Relaxed structures: P-3m1 Ho2O2Se(0001) on R-3c AlF3(10-11)

7 cells of Ho2O2Se(0001) on 4 of AlF3(10-11), with [1-540] along [1-210]; the film is strained by +1.0% and −4.3% in the plane and +1.4% along its normal. The learned potential PET-MAD placed the film on the substrate, for up to three pairs of terminations. DFT then relaxed up to 6 Å on each side of the interface, with the rest of the substrate held and the rest of the film rigid, and the same atoms of each slab alone.

The interface (40 Al, 120 F, 42 Ho, 42 O and 21 Se atoms), relaxed in r2SCAN+rVV10:
265
Lattice="-9.5902 0 0 4.7951 -8.7683 0 0 0 53.76" pbc="T T F"
F 4.537 -8.569 6.751
F 0.054 -7.799 6.84
F 2.139 -4.184 6.751
F -2.343 -3.415 6.84
F 2.534 -7.51 8.029
F 0.136 -3.125 8.029
Al 0.701 -7.998 8.321
Al 4.347 -7.992 8.267
Al -1.697 -3.613 8.321
Al 1.949 -3.608 8.267
F -3.57 -8.697 8.847
F -4.673 -6.446 8.846
F -5.967 -4.313 8.847
F -7.07 -2.062 8.846
F -0.985 -5.078 8.879
F -3.382 -0.694 8.879
F -0.943 -8.672 9.286
F -3.341 -4.287 9.286
F 0.656 -6.737 9.48
F -1.741 -2.353 9.48
F 1.376 -4.39 9.747
F -1.022 -0.006 9.747
Al -4.825 -5.073 10.015
Al -7.223 -0.689 10.015
Al 0.009 -5.33 10.383
Al -2.388 -0.946 10.383
F -6.228 -6.112 10.799
F -8.625 -1.727 10.799
F -1.385 -6.222 10.9
F -3.782 -1.838 10.9
F -2.855 -8.195 11.205
F 1.879 -8.225 11.237
F -5.253 -3.811 11.205
F -0.518 -3.841 11.237
F -3.789 -5.882 11.356
F -6.187 -1.498 11.356
F 0.952 -5.881 11.752
F -1.446 -1.497 11.752
Al -2.43 -6.778 12.209
Al 2.428 -6.775 12.211
Al -4.828 -2.394 12.209
Al 0.031 -2.391 12.211
F -0.957 -7.682 12.803
F 3.839 -7.682 12.803
F -3.354 -3.298 12.803
F 1.441 -3.298 12.803
F -1.913 -5.357 13.201
F 2.882 -5.357 13.201
F -4.311 -0.973 13.201
F 0.484 -0.973 13.201
F -3.354 -7.417 13.6
F 1.441 -7.417 13.6
F -5.752 -3.033 13.6
F -0.957 -3.033 13.6
Al -4.795 -8.318 14.186
Al 0 -8.318 14.186
Al -7.193 -3.933 14.186
Al -2.398 -3.933 14.186
F -3.839 -4.834 14.773
F 0.956 -4.834 14.773
F -6.236 -0.45 14.773
F -1.441 -0.45 14.773
F -5.28 -6.894 15.172
F -0.485 -6.894 15.172
F -7.677 -2.51 15.172
F -2.882 -2.51 15.172
F -6.236 -4.569 15.57
F -1.441 -4.569 15.57
F -8.634 -0.185 15.57
F -3.839 -0.185 15.57
Al -4.795 -5.47 16.157
Al 0 -5.47 16.157
Al -7.193 -1.086 16.157
Al -2.398 -1.086 16.157
F -3.354 -6.371 16.744
F 1.441 -6.371 16.744
F -5.752 -1.986 16.744
F -0.957 -1.986 16.744
F -1.913 -8.43 17.142
F 2.882 -8.43 17.142
F -4.311 -4.046 17.142
F 0.484 -4.046 17.142
F -5.752 -6.106 17.54
F -0.957 -6.106 17.54
F -8.149 -1.722 17.54
F -3.354 -1.722 17.54
Al -2.398 -7.006 18.127
Al 2.398 -7.006 18.127
Al -4.795 -2.622 18.127
Al 0 -2.622 18.127
F -3.839 -7.907 18.714
F 0.956 -7.907 18.714
F -6.236 -3.523 18.714
F -1.441 -3.523 18.714
F -2.882 -5.583 19.112
F 1.913 -5.583 19.112
F -5.28 -1.198 19.112
F -0.485 -1.198 19.112
F -1.441 -7.642 19.51
F 3.354 -7.642 19.51
F -3.839 -3.258 19.51
F 0.956 -3.258 19.51
Al -4.795 -8.543 20.097
Al 0 -8.543 20.097
Al -7.193 -4.159 20.097
Al -2.398 -4.159 20.097
F -5.752 -5.06 20.684
F -0.956 -5.06 20.684
F -8.149 -0.675 20.684
F -3.354 -0.675 20.684
F -4.311 -7.119 21.082
F 0.484 -7.119 21.082
F -6.708 -2.735 21.082
F -1.913 -2.735 21.082
F -3.334 -4.793 21.495
F 1.424 -4.787 21.477
F -5.764 -0.403 21.49
F -0.94 -0.428 21.484
Al -4.771 -5.684 22.061
Al -0.016 -5.709 22.08
Al -7.215 -1.298 22.075
Al -2.388 -1.32 22.069
F 3.366 -6.602 22.528
F 0.933 -2.2 22.645
F -3.847 -2.186 22.724
F -1.472 -6.56 22.756
F 1.92 -8.645 22.99
F -0.565 -4.292 23.041
F -5.26 -4.249 23.053
F -2.846 -8.649 23.152
F 1.002 -6.331 23.419
F -3.85 -6.318 23.505
F -1.452 -1.993 23.458
F -6.26 -1.907 23.478
Al 2.492 -7.211 23.923
Al 0.001 -2.925 24.035
Al -4.866 -2.816 24.057
Al -2.44 -7.223 24.176
F 1.448 -3.913 24.406
F 3.911 -8.183 24.461
F -0.845 -7.894 24.705
F -3.452 -3.689 24.761
F 3.087 -5.816 24.876
F 0.468 -1.507 25.012
F -4.347 -1.428 25.151
F 1.587 -7.892 25.271
F -2.071 -5.802 25.291
F -5.794 -3.46 25.441
F -0.993 -3.583 25.473
F -3.479 -7.931 25.576
Al 2.356 -4.511 25.912
Al 0.206 -8.659 25.973
Al -0.226 -0.181 25.967
Al -2.54 -4.266 26.104
F -1.779 -1.066 26.183
F 1.077 -5.731 26.279
F 1.566 -3.076 26.575
F -6.109 -0.273 26.678
F 3.892 -7.513 26.943
F -3.777 -5.308 27.028
O -6.434 -4.916 27.527
O 0.997 -8.504 27.644
O -2.6 -3.324 27.665
O 0.19 -0.771 27.73
O -2.033 -7.023 28.265
Ho -2.093 -1.181 28.326
Ho 1.71 -6.226 28.369
O 0.379 -4.579 28.396
O -6.206 -2.1 28.358
Ho -4.077 -7.457 28.494
Ho -4.975 -3.736 28.529
Ho 1.308 -2.595 28.624
Ho -5.692 -0.066 28.832
Ho -1.537 -5.026 28.959
Se 3.266 -7.878 30.335
Se -3.702 -5.413 30.599
Se -0.867 -2.793 30.605
Se -4.139 -1.663 30.584
Se -7.774 -0.38 30.643
Se -0.101 -6.704 30.699
Se -6.975 -4.198 30.652
Ho 1.214 -8.336 32.584
Ho -2.212 -7.082 32.592
Ho -5.658 -5.815 32.599
Ho 0.536 -4.565 32.577
Ho -2.896 -3.312 32.591
Ho -6.32 -2.077 32.56
Ho -0.164 -0.813 32.594
O -0.876 -8.763 33.166
O -4.301 -7.511 33.166
O 1.864 -6.258 33.166
O -1.561 -5.005 33.166
O -4.986 -3.753 33.166
O 1.179 -2.5 33.166
O -2.246 -1.248 33.166
O 1.24 -8.31 34.863
O -2.185 -7.058 34.863
O -5.61 -5.805 34.863
O 0.555 -4.553 34.863
O -2.87 -3.3 34.863
O -6.295 -2.047 34.863
O -0.13 -0.795 34.863
Ho -0.848 -8.747 35.443
Ho -4.273 -7.495 35.443
Ho 1.892 -6.242 35.443
Ho -1.533 -4.989 35.443
Ho -4.958 -3.737 35.443
Ho 1.207 -2.484 35.443
Ho -2.218 -1.231 35.443
Se 3.263 -7.913 37.432
Se -0.162 -6.66 37.432
Se -3.587 -5.407 37.432
Se -7.012 -4.155 37.432
Se -0.847 -2.902 37.432
Se -4.272 -1.649 37.432
Se -7.697 -0.397 37.432
Ho 1.21 -8.327 39.421
Ho -2.215 -7.075 39.421
Ho -5.64 -5.822 39.421
Ho 0.525 -4.569 39.421
Ho -2.9 -3.317 39.421
Ho -6.325 -2.064 39.421
Ho -0.16 -0.811 39.421
O -0.876 -8.763 40.001
O -4.301 -7.511 40.001
O 1.864 -6.258 40.001
O -1.561 -5.005 40.001
O -4.986 -3.753 40.001
O 1.179 -2.5 40.001
O -2.246 -1.248 40.001
O 1.24 -8.31 41.698
O -2.185 -7.058 41.698
O -5.61 -5.805 41.698
O 0.555 -4.553 41.698
O -2.87 -3.3 41.698
O -6.295 -2.047 41.698
O -0.13 -0.795 41.698
Ho -0.847 -8.749 42.299
Ho -4.272 -7.497 42.299
Ho 1.893 -6.244 42.299
Ho -1.532 -4.991 42.299
Ho -4.957 -3.739 42.299
Ho 1.208 -2.486 42.299
Ho -2.217 -1.234 42.299
Se 3.26 -7.911 44.316
Se -0.165 -6.658 44.316
Se -3.59 -5.405 44.316
Se -7.015 -4.153 44.316
Se -0.85 -2.9 44.316
Se -4.275 -1.647 44.316
Se -7.7 -0.395 44.316
Ho 1.209 -8.325 46.333
Ho -2.216 -7.072 46.333
Ho -5.641 -5.82 46.333
Ho 0.524 -4.567 46.333
Ho -2.901 -3.315 46.333
Ho -6.326 -2.062 46.333
Ho -0.161 -0.809 46.333
O -0.871 -8.755 46.935
O -4.296 -7.502 46.935
O 1.869 -6.25 46.935
O -1.556 -4.997 46.935
O -4.981 -3.744 46.935
O 1.184 -2.492 46.935
O -2.241 -1.239 46.935

The strained slab of P-3m1 Ho2O2Se(0001) alone (42 Ho, 42 O and 21 Se atoms), relaxed in r2SCAN+rVV10:
105
Lattice="-9.5902 0 0 4.7951 -8.7683 0 0 0 33.6" pbc="T T F"
O 1.236 -8.28 7.395
O -2.189 -7.027 7.395
O -5.614 -5.774 7.395
O 0.551 -4.522 7.395
O -2.874 -3.269 7.395
O -6.299 -2.017 7.395
O -0.134 -0.764 7.395
Ho -0.84 -8.707 7.991
Ho -4.266 -7.455 7.991
Ho 1.9 -6.202 7.991
Ho -1.525 -4.949 7.991
Ho -4.95 -3.697 7.991
Ho 1.215 -2.444 7.991
Ho -2.21 -1.192 7.991
Se 3.265 -7.875 9.971
Se -0.16 -6.622 9.971
Se -3.585 -5.37 9.971
Se -7.01 -4.117 9.971
Se -0.845 -2.864 9.971
Se -4.27 -1.612 9.971
Se -7.695 -0.359 9.971
Ho 1.208 -8.293 11.955
Ho -2.217 -7.04 11.955
Ho -5.642 -5.787 11.955
Ho 0.523 -4.535 11.955
Ho -2.902 -3.282 11.955
Ho -6.327 -2.03 11.955
Ho -0.162 -0.777 11.955
O -0.879 -8.729 12.534
O -4.304 -7.476 12.534
O 1.861 -6.223 12.534
O -1.564 -4.971 12.534
O -4.989 -3.718 12.534
O 1.176 -2.466 12.534
O -2.249 -1.213 12.534
O 1.237 -8.276 14.231
O -2.188 -7.023 14.231
O -5.614 -5.771 14.231
O 0.552 -4.518 14.231
O -2.873 -3.265 14.231
O -6.298 -2.013 14.231
O -0.133 -0.76 14.231
Ho -0.851 -8.712 14.811
Ho -4.276 -7.46 14.811
Ho 1.889 -6.207 14.811
Ho -1.536 -4.955 14.811
Ho -4.961 -3.702 14.811
Ho 1.204 -2.449 14.811
Ho -2.221 -1.197 14.811
Se 3.26 -7.878 16.799
Se -0.165 -6.625 16.799
Se -3.59 -5.373 16.799
Se -7.016 -4.12 16.799
Se -0.85 -2.867 16.799
Se -4.275 -1.615 16.799
Se -7.701 -0.362 16.799
Ho 1.207 -8.293 18.789
Ho -2.218 -7.04 18.789
Ho -5.643 -5.787 18.789
Ho 0.522 -4.535 18.789
Ho -2.903 -3.282 18.789
Ho -6.328 -2.029 18.789
Ho -0.163 -0.777 18.789
O -0.879 -8.729 19.369
O -4.304 -7.476 19.369
O 1.861 -6.223 19.369
O -1.564 -4.971 19.369
O -4.989 -3.718 19.369
O 1.176 -2.466 19.369
O -2.249 -1.213 19.369
O 1.237 -8.276 21.066
O -2.188 -7.023 21.066
O -5.614 -5.771 21.066
O 0.552 -4.518 21.066
O -2.873 -3.265 21.066
O -6.298 -2.013 21.066
O -0.133 -0.76 21.066
Ho -0.85 -8.714 21.666
Ho -4.275 -7.462 21.666
Ho 1.89 -6.209 21.666
Ho -1.535 -4.957 21.666
Ho -4.96 -3.704 21.666
Ho 1.205 -2.451 21.666
Ho -2.22 -1.199 21.666
Se 3.257 -7.876 23.683
Se -0.168 -6.623 23.683
Se -3.593 -5.371 23.683
Se -7.018 -4.118 23.683
Se -0.853 -2.865 23.683
Se -4.278 -1.613 23.683
Se -7.703 -0.36 23.683
Ho 1.206 -8.29 25.701
Ho -2.219 -7.038 25.701
Ho -5.644 -5.785 25.701
Ho 0.521 -4.532 25.701
Ho -2.904 -3.28 25.701
Ho -6.329 -2.027 25.701
Ho -0.164 -0.775 25.701
O -0.874 -8.72 26.303
O -4.299 -7.467 26.303
O 1.866 -6.215 26.303
O -1.559 -4.962 26.303
O -4.984 -3.709 26.303
O 1.181 -2.457 26.303
O -2.244 -1.204 26.303
